Relaxed structures from a DFT study of an O vacancy near the interface of amorphous SiO2 on amorphous InGaZnO4 (model 2)

They can include metastable forms and reference structures, such as a clean host or a free molecule. Learned potentials proposed many of the starting structures, and made any amorphous part.

A reaction's end (Ga20HIn20O149Si35Zn20, charge +1), relaxed in r2SCAN:
245
Lattice="11 0 0 0 11 0 0 0 26.7144" pbc="T T T"
In 8.289 5.662 0.005
Zn 9.074 1.133 0.193
O 7.049 1.406 0.233
O 3.481 9.038 0.213
Zn 10.745 3.601 0.609
O 7.217 3.917 0.558
O 6.764 6.951 0.775
O 9.969 10.549 0.948
O 7.098 9.542 1.061
Ga 2.773 10.635 1.063
Zn 2.722 7.48 1.222
Zn 6.309 0.265 1.62
O 9.518 2.468 1.717
Zn 2.374 2.579 1.74
O 3.992 6.174 1.687
O 4.4 0.013 1.841
O 1.406 9.367 1.835
O 1.055 4.07 2.014
O 9.122 5.512 2.005
O 1.73 0.842 2.149
H 0.866 10.118 2.137
In 8.855 9.095 2.335
Zn 10.518 6.998 2.415
Zn 10.486 0.884 2.466
In 7.863 3.398 2.586
In 5.741 6.633 2.605
O 1.463 6.918 2.781
O 3.549 3.33 2.995
O 6.582 1.854 3.244
In 2.809 5.248 3.182
O 7.441 7.557 3.531
Ga 4.545 10.206 3.525
O 8.936 10.877 3.478
O 6.734 4.984 3.602
Ga 1.656 8.511 3.742
O 3.535 8.684 3.665
In 0.07 3.704 3.802
Ga 8.495 5.945 3.814
O 6.359 10.189 3.764
Zn 4.811 2.347 4.017
O 0.166 1.69 4.178
Zn 1.924 0.875 4.298
O 9.112 4.05 4.332
O 4.423 6.212 4.417
O 10.106 6.645 4.442
O 3.859 0.591 4.528
Ga 7.357 0.63 4.494
O 0.933 10.001 4.596
Zn 10.088 0.111 5.115
O 1.569 4.677 5.056
Zn 6.903 8.644 5.109
Ga 5.733 5.099 5.315
O 1.804 7.74 5.54
Ga 3.741 7.663 5.475
O 8.652 1.366 5.641
O 4.587 3.593 5.603
O 5.032 8.991 5.929
Ga 2.776 3.622 6.116
O 6.607 6.696 6.132
O 8.334 9.575 6.054
O 6.206 0.948 6.214
O 2.31 1.823 6.224
In 0.226 6.325 6.188
In 9.042 3.265 6.421
O 7.052 4.197 6.382
In 4.343 0.032 6.532
Ga 1.081 9.502 6.473
O 10.983 10.995 6.888
O 9.524 5.306 7.1
O 3.97 6.664 7.051
Zn 7.901 0.414 7.314
Zn 6.15 2.683 7.268
Ga 7.717 5.783 7.315
O 2.694 9.866 7.25
Ga 0.878 1.508 7.404
O 10.895 3.053 7.417
O 10.87 8.323 7.424
Zn 5.574 7.726 7.503
Ga 9.037 8.838 7.559
O 2.796 4.113 7.878
O 8.042 2.28 8.13
O 1.053 6.085 8.206
O 8.189 7.4 8.329
Ga 2.958 5.948 8.377
O 4.414 0.621 8.572
Zn 0.063 4.46 8.768
O 8.375 10.124 8.764
Zn 3.339 2.506 8.852
O 5.394 3.061 8.995
O 5.413 8.768 9.024
O 1.666 1.431 9.064
O 7.173 5.242 9.054
Ga 0.651 7.823 9.236
In 3.521 9.714 9.179
O 2.562 7.744 9.545
Ga 8.59 2.695 9.821
O 4.149 5.744 9.817
Ga 8.698 6.172 9.804
Ga 5.643 4.641 9.917
O 0.495 9.585 10.013
Zn 9.811 10.569 10.032
O 9.962 1.504 10.135
O 9.473 4.383 10.157
O 10.303 7.081 10.222
In 7.007 8.942 10.306
In 5.261 1.346 10.431
Ga 0.694 1.976 10.506
O 3.664 2.639 10.829
O 1.024 3.817 10.78
O 7.343 2.145 11.1
Ga 3.683 7.077 11.137
O 3.473 10.597 11.056
O 7.86 7.116 11.165
O 6.073 10.623 11.3
O 8.706 9.735 11.515
Ga 2.721 3.919 11.644
O 5.902 4.732 11.743
In 1.55 10.111 11.736
O 5.291 7.87 11.847
Zn 10.555 4.659 11.922
O 0.901 1.102 12.09
O 2.965 5.682 12.235
In 9.64 7.942 12.243
O 2.693 8.264 12.276
In 7.596 0.384 12.457
Zn 6.928 3.389 12.673
O 10.769 6.299 12.833
In 6.673 6.408 12.766
In 4.376 9.643 12.76
Zn 1.453 7.04 13.176
O 0.288 9.063 13.284
O 2.567 3.41 13.409
O 6.16 1.846 13.478
O 8.082 4.74 13.524
O 10.339 3.467 13.607
O 8.98 0.727 13.837
O 8.147 7.581 13.816
O 2.43 10.487 13.791
In 0.941 2.09 13.894
O 5.615 10.48 14.167
In 3.443 5.06 14.267
O 5.257 6.213 14.394
Si 1.124 9.85 14.474
Si 9.173 4.104 14.576
Si 5.605 0.993 14.752
O 0.159 0.069 14.986
O 2.154 6.493 15.083
Si 9.516 10.983 15.135
O 4.146 1.52 15.237
Si 8.147 8.11 15.346
O 8.956 9.495 15.32
O 8.298 3.032 15.425
O 4.006 8.236 15.592
O 1.635 2.465 15.736
Si 5.279 7.235 15.69
O 1.413 8.905 15.743
O 9.85 5.025 15.751
O 6.578 8.152 15.776
O 6.597 1.151 16.037
Si 2.506 7.764 16.049
Si 3.158 2.397 16.149
O 3.868 3.973 16.156
O 9.187 0.787 16.487
Si 7.984 1.859 16.486
O 8.834 7.234 16.497
O 5.073 6.223 16.94
Si 9.388 5.845 17.078
Si 4.647 4.743 17.419
O 2.545 7.533 17.632
O 3.165 1.932 17.684
O 5.921 3.892 17.835
O 8.242 5.064 17.913
O 7.973 2.417 17.999
O 10.54 6.208 18.157
O 0.739 0.787 18.438
Si 7.396 3.827 18.507
O 3.643 4.827 18.655
Si 2.019 1.769 18.806
Si 2.573 7.928 19.202
O 1.402 3.195 19.255
O 9.845 9.798 19.297
O 2.985 9.463 19.483
Si 10.846 0.066 19.597
Si 10.841 6.571 19.715
O 1.126 7.542 19.786
O 2.88 1.086 20.004
O 3.654 7.048 20.003
O 7.345 3.846 20.116
Si 3.795 5.457 20.149
O 9.924 1.151 20.398
O 0.107 5.161 20.492
O 9.682 7.446 20.462
Si 1.248 4.014 20.642
Si 9.278 9.008 20.643
Si 2.548 10.605 20.559
O 0.95 10.51 20.661
O 5.243 5.227 20.755
O 2.638 4.762 21.028
O 7.688 9.072 21.024
Si 6.503 4.449 21.361
Si 9.403 0.608 21.842
O 0.97 2.896 21.779
O 9.814 9.991 21.883
O 7.782 0.563 21.976
O 3.172 10.463 22.02
O 7.397 5.496 22.178
O 5.929 3.27 22.303
Si 7.237 10.039 22.278
O 5.645 9.928 22.37
O 10.06 1.536 22.991
Si 4.379 10.643 23.056
Si 0.476 2.31 23.184
O 4.788 1.164 23.39
O 9.661 5.037 23.39
O 8.808 7.419 23.383
Si 8.27 5.886 23.471
Si 5.322 2.656 23.645
O 7.812 9.726 23.78
O 1.429 1.279 24.025
O 0.508 3.534 24.234
O 4.014 3.472 24.225
O 0.994 6.066 24.29
Si 8.876 8.672 24.395
O 3.914 9.944 24.437
Si 10.816 4.954 24.489
O 10.339 9.226 24.723
O 6.472 2.731 24.801
O 7.502 5.606 24.839
O 3.353 7.375 24.881
Si 2.115 6.446 25.39
Si 4.097 8.716 25.454
Si 1.271 1.366 25.646
O 5.69 8.518 25.635
Si 3.514 3.602 25.753
O 8.3 8.169 25.875
O 2.773 5.033 25.966
O 10.238 4.976 26.028
O 10.842 1.869 26.207
O 1.677 10.899 26.239
O 2.413 2.447 26.262
Si 6.375 2.816 26.418
O 1.328 7.31 26.547
In 0.224 9.244 26.531
O 4.783 3.179 26.711
Si 6.889 8.361 26.688

A reaction's end (Ga20HIn20O149Si35Zn20, charge +1), relaxed in r2SCAN:
245
Lattice="11 0 0 0 11 0 0 0 26.7144" pbc="T T T"
In 0.149 9.179 0.015
Zn 9.027 1.102 0.248
O 6.967 1.357 0.165
O 3.566 9.067 0.181
Zn 10.718 3.503 0.625
O 7.214 3.843 0.562
O 6.712 6.826 0.739
O 6.844 9.412 0.933
Zn 5.897 0.076 1
O 9.746 10.455 1.008
Zn 2.671 7.583 1.249
Ga 2.592 10.551 1.15
Zn 2.337 2.573 1.738
O 3.944 6.242 1.679
O 4.255 0.053 1.847
O 9.505 2.389 1.755
H 9.842 8.03 1.775
O 1.447 9.207 1.802
O 0.993 4.081 2.022
O 9.085 5.47 1.994
O 1.628 0.862 2.167
Zn 10.659 6.623 2.381
In 8.438 9.293 2.393
Zn 10.572 0.755 2.474
In 7.887 3.398 2.623
In 5.706 6.652 2.59
O 1.463 6.868 2.897
O 3.511 3.346 2.978
In 2.818 5.267 3.19
O 6.578 2.004 3.407
O 7.46 7.643 3.451
Ga 4.588 10.249 3.518
O 8.944 10.916 3.544
O 6.755 5.067 3.614
Ga 1.621 8.605 3.649
O 3.529 8.752 3.684
O 6.409 10.19 3.743
In 0.09 3.641 3.84
Ga 8.482 5.98 3.812
Zn 4.788 2.406 4.03
Zn 1.924 0.854 4.306
O 0.164 1.664 4.25
O 9.137 4.082 4.34
O 4.433 6.262 4.401
O 10.064 6.724 4.404
O 3.872 0.623 4.517
Ga 7.336 0.699 4.505
O 0.913 10.036 4.613
O 1.55 4.682 5.078
Zn 6.888 8.669 5.149
Zn 10.079 0.125 5.175
Ga 5.721 5.146 5.324
Ga 3.708 7.72 5.448
O 1.781 7.787 5.52
O 4.556 3.658 5.602
O 8.645 1.389 5.681
O 5.024 9.026 5.929
Ga 2.759 3.646 6.146
In 0.222 6.36 6.147
O 6.628 6.747 6.106
O 8.345 9.578 6.054
O 6.197 0.958 6.238
O 2.341 1.829 6.259
In 9.044 3.294 6.431
O 7.037 4.237 6.383
In 4.315 0.077 6.536
Ga 1.086 9.501 6.465
O 10.989 10.993 6.931
O 3.965 6.678 7.012
O 9.525 5.34 7.059
Zn 7.891 0.439 7.335
Zn 6.158 2.709 7.268
Ga 7.724 5.82 7.306
O 2.697 9.879 7.251
Ga 0.882 1.513 7.414
O 10.903 3.066 7.422
O 10.865 8.332 7.423
Zn 5.548 7.752 7.489
Ga 9.041 8.856 7.565
O 2.781 4.136 7.908
O 8.039 2.315 8.138
O 1.053 6.108 8.185
O 8.193 7.418 8.336
Ga 2.962 5.985 8.366
O 4.415 0.635 8.585
Zn 0.121 4.465 8.773
O 8.369 10.142 8.766
Zn 3.341 2.519 8.862
O 5.391 3.079 8.991
O 7.188 5.254 9.043
O 5.41 8.771 9.026
O 1.671 1.442 9.075
Ga 0.65 7.831 9.223
In 3.522 9.729 9.18
O 2.565 7.752 9.531
Ga 8.598 2.714 9.826
O 4.176 5.779 9.793
Ga 8.709 6.179 9.802
Ga 5.654 4.66 9.906
O 0.497 9.591 10.012
Zn 9.814 10.576 10.03
O 9.96 1.512 10.139
O 9.486 4.395 10.153
O 10.312 7.087 10.222
In 7.008 8.943 10.306
In 5.274 1.359 10.431
Ga 0.692 1.979 10.511
O 3.674 2.643 10.838
O 1.028 3.822 10.774
O 7.347 2.154 11.1
Ga 3.697 7.083 11.128
O 3.474 10.601 11.059
O 7.867 7.118 11.165
O 6.077 10.63 11.297
O 8.71 9.737 11.512
Ga 2.723 3.919 11.643
O 5.908 4.741 11.733
In 1.552 10.111 11.735
O 5.301 7.877 11.848
Zn 10.554 4.665 11.918
O 0.901 1.103 12.093
O 2.981 5.682 12.222
In 9.646 7.945 12.242
O 2.698 8.263 12.264
In 7.603 0.388 12.454
Zn 6.92 3.392 12.671
O 10.774 6.3 12.832
In 6.68 6.412 12.766
In 4.38 9.647 12.756
Zn 1.46 7.038 13.161
O 0.294 9.061 13.283
O 2.557 3.417 13.408
O 6.163 1.844 13.476
O 8.076 4.74 13.522
O 10.332 3.467 13.598
O 8.989 0.722 13.833
O 8.157 7.577 13.82
O 2.436 10.482 13.79
In 0.933 2.093 13.892
O 5.617 10.477 14.167
In 3.451 5.06 14.258
O 5.264 6.208 14.393
Si 1.13 9.846 14.474
Si 9.167 4.1 14.571
Si 5.604 0.99 14.75
O 0.165 0.064 14.987
O 2.159 6.492 15.064
Si 9.521 10.979 15.133
O 4.144 1.517 15.229
O 8.958 9.493 15.322
O 8.29 3.023 15.414
Si 8.158 8.103 15.351
O 4.016 8.227 15.6
O 1.629 2.459 15.733
Si 5.287 7.224 15.694
O 1.423 8.902 15.743
O 9.844 5.012 15.752
O 6.59 8.135 15.787
O 6.595 1.145 16.036
Si 2.51 7.755 16.04
Si 3.152 2.391 16.141
O 3.862 3.966 16.149
O 9.189 0.786 16.483
Si 7.983 1.854 16.48
O 8.861 7.235 16.5
O 5.078 6.207 16.94
Si 9.382 5.831 17.079
Si 4.64 4.73 17.416
O 2.536 7.499 17.62
O 3.158 1.921 17.675
O 5.905 3.869 17.84
O 8.211 5.066 17.896
O 7.976 2.416 17.991
O 10.531 6.158 18.172
O 0.738 0.761 18.442
Si 7.386 3.82 18.5
O 3.629 4.817 18.647
Si 2.019 1.746 18.801
Si 2.564 7.904 19.187
O 1.402 3.165 19.267
O 9.861 9.755 19.313
O 2.972 9.442 19.449
Si 10.852 0.034 19.605
Si 10.846 6.53 19.725
O 1.12 7.515 19.776
O 2.893 1.06 19.988
O 3.641 7.034 20.001
O 7.345 3.834 20.11
Si 3.792 5.443 20.141
O 9.919 1.109 20.407
O 0.123 5.128 20.513
O 9.691 7.401 20.48
Si 2.56 10.579 20.538
Si 1.263 3.979 20.659
O 5.252 5.233 20.726
Si 9.3 8.964 20.66
O 0.963 10.495 20.67
O 2.655 4.73 21.033
O 7.713 9.02 21.049
Si 6.498 4.446 21.346
O 0.995 2.859 21.798
Si 9.414 0.562 21.856
O 9.838 9.948 21.901
O 7.797 0.506 22.012
O 3.211 10.423 21.984
O 7.395 5.492 22.163
O 5.896 3.278 22.287
Si 7.265 9.977 22.31
O 5.674 9.868 22.393
O 10.069 1.499 22.994
Si 4.401 10.607 23.035
Si 0.489 2.259 23.195
O 4.816 1.13 23.355
O 9.619 4.927 23.404
O 8.874 7.35 23.421
Si 8.268 5.838 23.469
Si 5.293 2.639 23.619
O 7.846 9.651 23.808
O 1.421 1.216 24.043
O 3.959 3.404 24.208
O 0.512 3.475 24.254
O 0.92 6.019 24.317
Si 8.907 8.601 24.442
O 3.918 9.925 24.414
Si 10.78 4.876 24.502
O 6.439 2.749 24.778
O 7.466 5.569 24.823
O 3.216 7.368 24.863
O 10.339 9.154 24.867
Si 2.037 6.4 25.425
Si 4.042 8.666 25.406
O 5.63 8.313 25.481
Si 1.228 1.291 25.662
Si 3.458 3.55 25.735
O 8.259 8.066 25.887
O 10.199 4.88 26.041
O 2.738 4.985 25.953
O 10.791 1.795 26.214
O 2.368 2.394 26.271
O 1.592 10.831 26.277
Si 6.331 2.807 26.393
O 1.26 7.203 26.615
Si 6.786 8.184 26.574
O 4.743 3.152 26.693
In 8.271 5.579 26.695

A reaction's end (Ga20HIn20O149Si35Zn20, charge +1), relaxed in r2SCAN:
245
Lattice="11 0 0 0 11 0 0 0 26.7144" pbc="T T T"
O 4.802 3.144 0.018
In 8.297 5.614 0.005
H 8.93 9.886 0.006
Zn 9.071 1.25 0.246
O 3.514 9.073 0.173
O 7.028 1.356 0.275
O 7.266 3.849 0.549
O 9.634 10.368 0.469
Zn 10.777 3.608 0.648
O 6.74 6.874 0.743
O 7.042 9.453 1.049
Ga 2.633 10.581 1.172
Zn 2.661 7.603 1.275
Zn 6.191 0.152 1.53
O 3.932 6.259 1.684
O 9.558 2.436 1.778
Zn 2.369 2.572 1.786
O 1.418 9.253 1.757
O 4.295 0.034 1.881
O 9.091 5.493 2.024
O 1.048 4.082 2.057
O 1.603 0.88 2.204
In 8.795 9.029 2.445
Zn 10.491 6.971 2.456
Zn 10.614 0.945 2.636
In 7.875 3.402 2.603
In 5.699 6.639 2.585
O 1.385 6.901 2.876
O 3.552 3.386 2.984
In 2.778 5.295 3.174
O 6.562 1.928 3.289
O 9.034 10.912 3.367
O 7.385 7.575 3.532
O 6.705 5.007 3.601
Ga 1.561 8.634 3.626
Ga 4.529 10.237 3.566
O 3.467 8.748 3.684
O 6.373 10.238 3.716
Ga 8.439 5.944 3.835
In 0.074 3.769 3.859
Zn 4.794 2.406 4.026
O 9.092 4.057 4.342
Zn 1.908 0.906 4.379
O 0.183 1.791 4.362
O 4.399 6.256 4.409
O 3.851 0.644 4.542
Ga 7.312 0.687 4.486
O 10.021 6.662 4.479
O 0.887 10.075 4.61
O 1.567 4.721 5.102
Zn 6.863 8.66 5.126
Zn 10.041 0.051 5.151
Ga 5.701 5.141 5.317
Ga 3.666 7.72 5.435
O 1.734 7.815 5.516
O 8.632 1.346 5.622
O 4.566 3.635 5.624
O 5.003 9.037 5.887
O 8.369 9.563 5.99
O 6.581 6.72 6.142
O 6.186 0.968 6.222
Ga 2.76 3.656 6.154
In 0.212 6.371 6.188
O 2.354 1.836 6.305
In 9.038 3.264 6.412
O 7.044 4.224 6.362
Ga 1.073 9.503 6.467
In 4.302 0.091 6.551
O 10.969 10.992 6.923
O 3.906 6.718 7.018
O 9.518 5.309 7.106
Zn 7.864 0.443 7.321
Zn 6.13 2.727 7.258
Ga 7.71 5.798 7.31
O 2.683 9.886 7.254
Ga 0.865 1.507 7.419
O 10.883 3.053 7.423
O 10.848 8.336 7.433
Zn 5.514 7.751 7.478
Ga 9.019 8.851 7.539
O 2.785 4.147 7.913
O 8.029 2.304 8.116
O 1.033 6.107 8.208
O 8.178 7.415 8.322
Ga 2.941 5.99 8.378
O 4.4 0.639 8.591
Zn 0.042 4.48 8.749
O 8.348 10.142 8.729
Zn 3.316 2.52 8.864
O 5.381 3.081 8.99
O 7.17 5.248 9.047
O 5.395 8.79 9.003
O 1.65 1.438 9.084
Ga 0.63 7.836 9.235
In 3.502 9.732 9.184
O 2.544 7.759 9.544
Ga 8.577 2.713 9.811
O 4.17 5.795 9.792
Ga 8.688 6.182 9.798
Ga 5.634 4.66 9.912
O 0.475 9.595 10.016
Zn 9.79 10.573 10.004
O 9.937 1.509 10.134
O 9.462 4.393 10.154
O 10.289 7.088 10.226
In 6.978 8.939 10.303
In 5.258 1.366 10.432
Ga 0.665 1.983 10.514
O 3.664 2.656 10.835
O 1.006 3.819 10.79
O 7.331 2.157 11.089
Ga 3.678 7.088 11.133
O 3.455 10.604 11.062
O 7.845 7.12 11.161
O 6.061 10.634 11.29
O 8.689 9.736 11.49
Ga 2.699 3.917 11.648
O 5.893 4.742 11.738
In 1.532 10.117 11.737
O 5.287 7.885 11.84
Zn 10.539 4.665 11.921
O 0.881 1.106 12.096
O 2.964 5.682 12.22
In 9.629 7.949 12.236
O 2.683 8.265 12.273
In 7.593 0.388 12.441
Zn 6.915 3.395 12.668
O 10.755 6.303 12.832
In 6.666 6.415 12.764
In 4.361 9.65 12.759
Zn 1.442 7.039 13.163
O 0.278 9.065 13.283
O 2.551 3.417 13.414
O 6.162 1.843 13.469
O 8.069 4.741 13.526
O 10.323 3.463 13.601
O 8.973 0.703 13.83
O 8.142 7.583 13.815
O 2.423 10.485 13.791
In 0.926 2.093 13.899
O 5.606 10.478 14.162
In 3.443 5.065 14.255
O 5.254 6.217 14.391
Si 1.118 9.847 14.475
Si 9.16 4.099 14.574
Si 5.6 0.992 14.742
O 0.155 0.067 14.987
O 2.147 6.493 15.061
Si 9.512 10.969 15.132
O 4.141 1.529 15.217
Si 8.146 8.099 15.35
O 8.966 9.477 15.332
O 8.286 3.021 15.417
O 4.001 8.234 15.592
O 1.629 2.461 15.738
Si 5.276 7.235 15.691
O 1.409 8.901 15.743
O 9.844 5.01 15.752
O 6.576 8.151 15.778
O 6.588 1.143 16.031
Si 2.499 7.755 16.037
Si 3.155 2.401 16.136
O 3.862 3.978 16.146
O 9.18 0.777 16.479
Si 7.976 1.847 16.477
O 8.823 7.213 16.499
O 5.07 6.221 16.939
Si 9.389 5.829 17.081
Si 4.651 4.736 17.41
O 2.534 7.489 17.615
O 3.179 1.934 17.67
O 5.932 3.885 17.801
O 8.254 5.047 17.93
O 7.973 2.399 17.991
O 10.552 6.191 18.15
O 0.763 0.769 18.426
Si 7.395 3.808 18.498
O 3.663 4.799 18.66
Si 2.041 1.753 18.797
Si 2.587 7.895 19.181
O 1.419 3.167 19.27
O 9.878 9.774 19.287
O 2.993 9.437 19.43
Si 10.876 0.044 19.588
Si 10.859 6.54 19.711
O 1.151 7.5 19.787
O 2.916 1.058 19.977
O 3.681 7.03 19.98
O 7.321 3.802 20.105
Si 3.807 5.439 20.15
O 9.954 1.129 20.392
O 0.109 5.126 20.488
O 9.708 7.421 20.458
Si 2.584 10.574 20.52
Si 9.314 8.984 20.633
O 0.986 10.492 20.648
Si 1.26 3.991 20.653
O 5.243 5.202 20.781
O 2.641 4.759 21.028
O 7.728 9.044 21.024
Si 6.5 4.403 21.363
Si 9.432 0.581 21.834
O 1 2.88 21.804
O 9.856 9.968 21.87
O 7.812 0.531 21.97
O 3.241 10.41 21.961
O 7.42 5.429 22.173
O 5.936 3.228 22.315
Si 7.291 10.002 22.29
O 5.705 9.86 22.404
O 10.081 1.506 22.987
Si 4.415 10.584 23.032
Si 0.494 2.278 23.199
O 4.821 1.105 23.366
O 9.681 5.003 23.404
O 8.777 7.368 23.362
Si 8.277 5.828 23.47
Si 5.337 2.594 23.65
O 7.912 9.713 23.782
O 1.428 1.244 24.058
O 4.024 3.389 24.241
O 0.505 3.484 24.266
O 1.034 5.999 24.293
Si 8.925 8.6 24.383
O 3.9 9.895 24.391
Si 10.835 4.918 24.505
O 10.421 9.024 24.735
O 6.482 2.662 24.815
O 7.511 5.557 24.841
O 3.357 7.336 24.877
Si 2.153 6.38 25.401
Si 4.092 8.69 25.433
O 5.692 8.461 25.573
Si 1.266 1.349 25.678
Si 3.532 3.542 25.769
O 8.295 8.16 25.874
O 2.815 4.976 25.973
O 10.248 4.951 26.043
O 10.851 1.873 26.265
O 2.424 2.407 26.297
O 1.634 10.883 26.282
Si 6.379 2.764 26.431
In 0.356 9.134 26.532
O 1.347 7.198 26.56
Si 6.852 8.283 26.656

A reaction's end (Ga20HIn20O149Si35Zn20, charge +1), relaxed in HSE06:
245
Lattice="11 0 0 0 11 0 0 0 26.7144" pbc="T T T"
O 1.375 6.815 0.039
O 6.87 1.245 0.12
O 3.511 9.035 0.115
In 10.889 9.021 0.133
Zn 8.887 0.978 0.243
Zn 10.571 3.301 0.539
O 7.139 3.77 0.571
O 6.744 6.799 0.731
Zn 5.633 10.983 0.761
O 6.639 9.362 0.893
H 10.123 7.623 1.082
O 9.543 10.363 1.118
Ga 2.436 10.5 1.123
Zn 2.744 7.584 1.274
Zn 0.123 6.102 1.547
O 9.358 2.301 1.706
Zn 2.216 2.599 1.674
O 4.036 6.267 1.748
O 4.107 0.007 1.802
O 1.393 9.113 1.793
O 0.799 4.083 1.881
O 9.137 5.449 1.943
O 1.499 0.864 2.095
Zn 10.46 0.794 2.522
In 8.109 9.532 2.462
In 5.804 6.7 2.607
In 7.927 3.468 2.68
O 1.442 6.747 2.908
O 3.337 3.37 2.966
In 2.959 5.355 3.319
O 7.522 7.753 3.407
O 6.558 2.148 3.478
Ga 4.522 10.264 3.491
O 8.869 0.033 3.617
O 6.896 5.187 3.635
Ga 1.512 8.499 3.647
Ga 8.702 6.106 3.708
O 3.457 8.775 3.69
O 6.358 10.282 3.708
In 0.213 3.704 3.861
Zn 4.712 2.473 3.965
Zn 1.879 0.783 4.19
O 0.194 1.722 4.251
O 9.264 4.151 4.327
O 4.533 6.366 4.428
O 3.824 0.662 4.467
Ga 7.271 0.821 4.565
O 10.012 6.932 4.614
O 0.868 10.014 4.576
O 1.62 4.713 5.093
Zn 10.05 0.189 5.213
Zn 6.907 8.703 5.202
Ga 5.821 5.215 5.311
O 4.571 3.781 5.494
O 1.778 7.813 5.522
Ga 3.712 7.817 5.455
O 8.624 1.468 5.719
O 5.033 9.114 5.907
O 8.324 9.663 6.111
O 6.165 1.024 6.249
Ga 2.827 3.701 6.172
In 0.206 6.44 6.199
O 6.651 6.807 6.155
O 2.465 1.879 6.349
In 9.085 3.35 6.42
O 7.08 4.289 6.396
Ga 1.097 9.543 6.443
In 4.25 0.206 6.529
O 0.05 0.064 6.9
O 3.937 6.795 7.026
O 9.551 5.342 7.164
O 2.71 9.922 7.241
Zn 6.229 2.766 7.315
Ga 7.752 5.868 7.338
Zn 7.894 0.481 7.363
Ga 0.942 1.568 7.42
O 10.95 3.106 7.376
Zn 5.535 7.82 7.495
O 10.885 8.414 7.461
Ga 9.056 8.908 7.592
O 2.866 4.219 7.911
O 8.077 2.364 8.162
O 1.055 6.157 8.192
O 8.233 7.458 8.35
Ga 2.966 6.061 8.379
O 4.422 0.673 8.599
Zn -0.001 4.556 8.697
O 8.384 10.182 8.798
Zn 3.341 2.595 8.898
O 5.415 3.127 9.013
O 5.433 8.819 9.048
O 1.673 1.52 9.103
O 7.182 5.324 9.065
In 3.549 9.765 9.173
Ga 0.652 7.891 9.255
O 2.562 7.806 9.544
O 4.187 5.847 9.806
Ga 8.707 6.234 9.832
Ga 8.607 2.75 9.86
Ga 5.653 4.716 9.925
O 0.489 9.633 10.066
Zn 9.811 10.618 10.08
O 9.967 1.556 10.184
O 9.487 4.438 10.164
O 10.314 7.133 10.243
In 7.01 8.992 10.335
In 5.285 1.399 10.425
Ga 0.696 2.022 10.548
O 3.721 2.703 10.865
O 1.043 3.837 10.866
O 7.351 2.186 11.121
O 3.472 10.604 11.061
Ga 3.699 7.113 11.158
O 7.864 7.17 11.193
O 6.082 10.684 11.301
O 8.695 9.767 11.546
Ga 2.733 3.936 11.696
O 5.932 4.794 11.747
In 1.564 10.139 11.763
Zn 10.573 4.7 11.942
O 5.3 7.912 11.879
O 0.924 1.13 12.122
O 3.007 5.702 12.254
In 9.64 7.981 12.27
O 2.701 8.287 12.281
In 7.594 0.424 12.474
Zn 6.903 3.424 12.69
O 10.769 6.344 12.839
In 6.678 6.453 12.79
In 4.378 9.677 12.754
Zn 1.454 7.08 13.195
O 0.308 9.076 13.312
O 6.182 1.859 13.504
O 2.584 3.451 13.461
O 10.327 3.47 13.613
O 8.067 4.744 13.572
O 8.153 7.594 13.849
O 2.439 10.495 13.806
O 8.961 0.676 13.877
In 0.944 2.132 13.907
O 5.601 10.496 14.166
In 3.462 5.104 14.288
O 5.273 6.239 14.428
Si 1.139 9.867 14.499
Si 9.164 4.087 14.593
Si 5.609 1 14.762
O 0.163 0.073 15.009
O 2.174 6.53 15.081
O 4.155 1.543 15.232
Si 9.525 10.957 15.169
O 8.31 3 15.44
Si 8.17 8.092 15.388
O 9.002 9.46 15.379
O 1.639 2.46 15.746
Si 5.3 7.239 15.738
O 4.034 8.243 15.659
O 9.857 4.988 15.769
O 6.606 8.143 15.833
O 1.448 8.932 15.771
O 6.593 1.135 16.051
Si 3.163 2.409 16.142
Si 2.524 7.778 16.071
O 3.867 3.983 16.165
O 9.18 0.758 16.517
Si 7.983 1.832 16.498
O 8.854 7.194 16.521
O 5.083 6.211 16.971
Si 9.4 5.802 17.094
Si 4.651 4.73 17.433
O 2.532 7.486 17.643
O 3.176 1.927 17.671
O 5.926 3.88 17.837
O 8.252 5.034 17.933
O 7.965 2.393 18.008
O 10.568 6.133 18.162
O 0.771 0.724 18.408
Si 7.396 3.803 18.512
O 3.648 4.788 18.67
Si 2.034 1.719 18.783
Si 2.577 7.864 19.212
O 9.905 9.704 19.248
O 1.399 3.118 19.278
O 2.983 9.399 19.474
Si 10.869 10.997 19.554
Si 10.864 6.486 19.718
O 1.143 7.456 19.806
O 2.915 1.027 19.957
O 3.657 6.992 20.021
O 7.335 3.816 20.119
Si 3.784 5.401 20.168
O 9.902 1.067 20.317
O 9.704 7.364 20.446
O 0.107 5.079 20.502
Si 2.565 10.562 20.525
Si 9.309 8.925 20.582
O 0.967 10.491 20.648
Si 1.246 3.934 20.662
O 5.22 5.166 20.792
O 7.717 8.961 20.936
O 2.628 4.695 21.038
Si 6.487 4.387 21.367
Si 9.359 0.525 21.749
O 0.967 2.827 21.81
O 9.81 9.925 21.818
O 7.741 0.446 21.859
O 3.215 10.444 21.972
O 7.364 5.437 22.195
Si 7.248 9.912 22.189
O 5.919 3.176 22.275
O 5.661 9.725 22.283
O 9.974 1.47 22.899
Si 4.44 10.492 22.988
Si 0.402 2.184 23.163
O 4.988 0.957 23.379
O 9.6 4.926 23.41
O 8.837 7.341 23.405
Si 8.247 5.829 23.476
Si 5.345 2.504 23.6
O 7.838 9.655 23.695
O 1.291 1.1 24.003
O 3.938 3.152 24.148
O 0.394 3.36 24.265
O 3.91 9.79 24.337
O 0.934 5.879 24.361
Si 8.861 8.613 24.4
Si 10.741 4.797 24.51
O 6.449 2.737 24.778
O 7.462 5.573 24.836
O 3.157 7.25 24.868
O 10.283 9.136 24.895
Si 2.09 6.183 25.449
Si 3.981 8.56 25.364
O 5.551 8.167 25.454
Si 1.1 1.132 25.619
Si 3.431 3.309 25.665
O 8.161 8.145 25.825
O 2.829 4.78 25.877
O 10.155 4.81 26.049
O 10.659 1.634 26.167
O 2.273 2.233 26.21
O 1.43 10.687 26.262
Si 6.296 2.72 26.389
Si 6.72 8.134 26.534
O 4.683 2.923 26.658
In 8.216 5.497 26.704
